Relaxed surfaces of BaZnGeSe4 (Ama2)

Miller indices refer to the conventional cell with roughly a = 11.4 Å, b = 10.9 Å, c = 6.4 Å. A slab's termination, or an adsorbate's site, needn't be the most stable one. Unless it was free, the lattice is the bulk crystal's, which may come from another functional.

A (110) slab (6 Ba, 6 Ge, 24 Se and 6 Zn atoms), relaxed in r2SCAN:
42
Lattice="6.4974 0 0 0 15.9077 0 0 0 26.8235" pbc="T T F"
Se 5.517 2.479 8.065
Se 1.574 6.934 8.169
Se 5.061 9.494 8.21
Se 1.261 15.025 8.182
Ge 6.336 0.716 9.262
Ba 2.848 3.978 9.316
Zn 3.213 8.357 9.298
Ge 0.035 8.149 9.48
Ba 6.35 12.331 9.639
Zn 2.534 15.368 10.25
Se 4.895 15.153 10.555
Se 4.909 6.895 10.727
Se 1.521 9.572 10.695
Se 1.402 1.559 10.898
Se 1.588 13.782 12.009
Se 4.57 3.133 12.053
Se 1.701 5.612 12.086
Se 4.613 11.074 12.222
Zn 5.858 5.199 12.484
Ge 3.056 12.529 13.314
Ba 6.157 0.432 13.412
Ba 3.096 8.386 13.412
Ge 3.056 4.242 13.509
Zn 5.858 11.572 14.34
Se 4.613 5.697 14.601
Se 1.701 11.159 14.738
Se 1.588 2.989 14.815
Se 4.57 13.638 14.771
Se 1.402 15.212 15.925
Se 1.521 7.199 16.128
Se 4.909 9.876 16.096
Se 4.895 1.618 16.269
Zn 2.534 1.403 16.574
Ba 6.35 4.44 17.185
Ge 0.035 8.622 17.344
Zn 3.213 8.414 17.526
Ba 2.848 12.793 17.507
Ge 6.336 0.148 17.562
Se 1.261 1.746 18.642
Se 5.061 7.277 18.614
Se 1.574 9.837 18.654
Se 5.517 14.292 18.758

A (100) slab (4 Ba, 4 Ge, 16 Se and 4 Zn atoms), relaxed in r2SCAN:
28
Lattice="6.4974 0 0 0 11.0948 0 0 0 27.2" pbc="T T F"
Ba 0.178 0.239 8.627
Se 4.57 2.602 8.885
Se 1.398 8.337 8.909
Se 1.766 4.386 10.528
Se 4.856 6.212 10.51
Zn 5.909 3.972 10.67
Ge 6.372 7.956 10.709
Ge 3.172 2.509 10.795
Zn 2.663 9.318 10.79
Se 4.982 9.905 10.859
Se 1.833 0.613 11.201
Se 4.744 2.796 12.542
Se 1.339 8.222 12.573
Ba 3.084 5.55 13.394
Ba 6.333 11.093 13.806
Se 4.587 8.42 14.627
Se 1.495 2.751 14.658
Se 5.081 4.935 15.999
Se 1.734 6.737 16.341
Ge 6.421 3.039 16.405
Zn 5.911 7.324 16.41
Zn 2.661 1.575 16.53
Ge 3.123 8.686 16.491
Se 5.015 1.162 16.672
Se 1.607 10.43 16.69
Se 1.322 2.945 18.315
Se 4.647 8.305 18.291
Ba 3.427 5.309 18.573

A (320) slab (8 Ba, 8 Ge, 32 Se and 8 Zn atoms), relaxed in r2SCAN with the first 23 atoms held:
56
Lattice="6.4974 0 0 -3.2487 20.1723 0 0 0 29.6845" pbc="T T F"
Se 1.42 8.215 12.38
Se 4.669 1.582 12.511
Ge -0.092 14.647 12.677
Se 1.683 4.312 12.847
Ba -0.069 18.817 13.275
Se -1.566 13.149 13.703
Ge 3.157 2.814 13.873
Se 1.42 15.88 14.038
Se 4.669 9.246 14.17
Zn 5.939 1.651 14.67
Se 1.778 11.676 14.712
Ba -0.069 6.443 14.842
Se 1.778 1.209 14.973
Zn -0.559 11.234 15.014
Se 4.669 3.639 15.515
Se -1.828 17.177 15.646
Ge 3.157 10.071 15.812
Se 1.683 19.908 15.982
Ba 3.179 14.24 16.41
Se 1.683 8.573 16.838
Ge 3.157 18.41 17.008
Se 4.669 11.304 17.173
Se 1.42 4.67 17.305
Se -1.463 18.457 7.89
Se 5.272 0.871 8.184
Ba 0.284 16.015 9.009
Se 1.299 6.254 9.317
Ge -3.005 19.592 9.31
Zn 0.239 19.777 9.271
Se -1.116 9.469 9.71
Ba -0.121 3.426 10.332
Se 1.912 18.194 10.467
Se 1.747 0.54 10.75
Ge -0.149 7.623 10.653
Se 1.455 13.71 11.054
Zn 2.577 6.235 11.434
Se -1.587 16.125 11.538
Ba 3.176 10.722 11.721
Se 4.943 5.989 11.751
Zn 3.08 14.859 12.581
Se 4.971 7.026 17.868
Ba 3.139 1.964 18.045
Zn -0.564 17.201 17.963
Se 1.803 16.785 18.072
Zn 2.647 6.594 18.277
Se -1.808 19.23 18.606
Se 1.612 12.421 18.703
Ge -0.174 5.349 18.99
Se -1.463 15.064 19.014
Ba -0.039 9.624 19.457
Se 5.238 3.58 19.906
Ge 0.134 13.656 20.132
Se 1.312 6.674 20.324
Zn 3.269 13.538 20.348
Se -1.403 12.147 21.138
Se 1.597 14.728 21.561

A (311) slab (8 Ba, 8 Ge, 32 Se and 8 Zn atoms), relaxed in r2SCAN with the first 23 atoms held:
56
Lattice="6.4286 0 0 3.007 20.3193 0 0 0 27.4357" pbc="T T F"
Ba 6.255 18.926 11.589
Zn 2.819 3.583 11.659
Se 6.736 3.331 11.83
Se 7.833 13.203 12.025
Se 3.181 5.998 12.222
Se 4.545 16.09 12.267
Se 1.4 9.406 12.4
Se 3.043 19.633 12.354
Se 3.538 1.69 12.942
Se 4.539 11.697 13.046
Ge 5.914 1.519 13.058
Ba 6.394 6.446 13.162
Ge 6.851 11.404 13.245
Zn 3.045 10.007 14.191
Ba 3.11 14.285 14.735
Zn 9.109 19.261 14.805
Se 6.597 19.009 14.976
Se 4.687 8.562 15.171
Se 6.464 1.357 15.367
Se 7.828 11.449 15.413
Se 4.683 4.765 15.545
Se 6.326 14.992 15.499
Se 3.4 17.368 16.088
Se 3.447 7.902 8.617
Ba 6.199 2.973 8.729
Se 4.527 17.875 8.859
Se 4.497 0.351 9.039
Se 6.22 10.634 9.08
Zn 8.818 18.804 9.065
Se 3.067 3.919 9.193
Zn 5.791 8.412 9.179
Se 4.573 14.019 9.247
Se 6.633 6.229 9.764
Ge 2.585 6.184 9.896
Ba 3.02 11.078 9.876
Se 7.753 16.436 9.855
Ge 3.639 16.014 10.045
Zn 6.174 14.639 10.985
Se 1.422 6.992 16.227
Ge 5.773 17.198 16.212
Ba 3.299 1.849 16.274
Ge 3.747 6.767 16.436
Zn 6.32 5.346 17.375
Ba 6.386 9.564 17.766
Zn 5.882 14.544 17.891
Se 3.354 14.486 18.223
Se 1.497 3.846 18.429
Se 4.688 6.778 18.6
Se 6.086 16.963 18.591
Se 1.982 0.047 18.736
Ge 2.377 12.476 18.674
Se 3.179 10.392 18.768
Ge 0.551 1.81 18.865
Ba 9.098 18.276 19.018
Se 6.593 12.678 19.247
Se 4.863 1.203 19.277
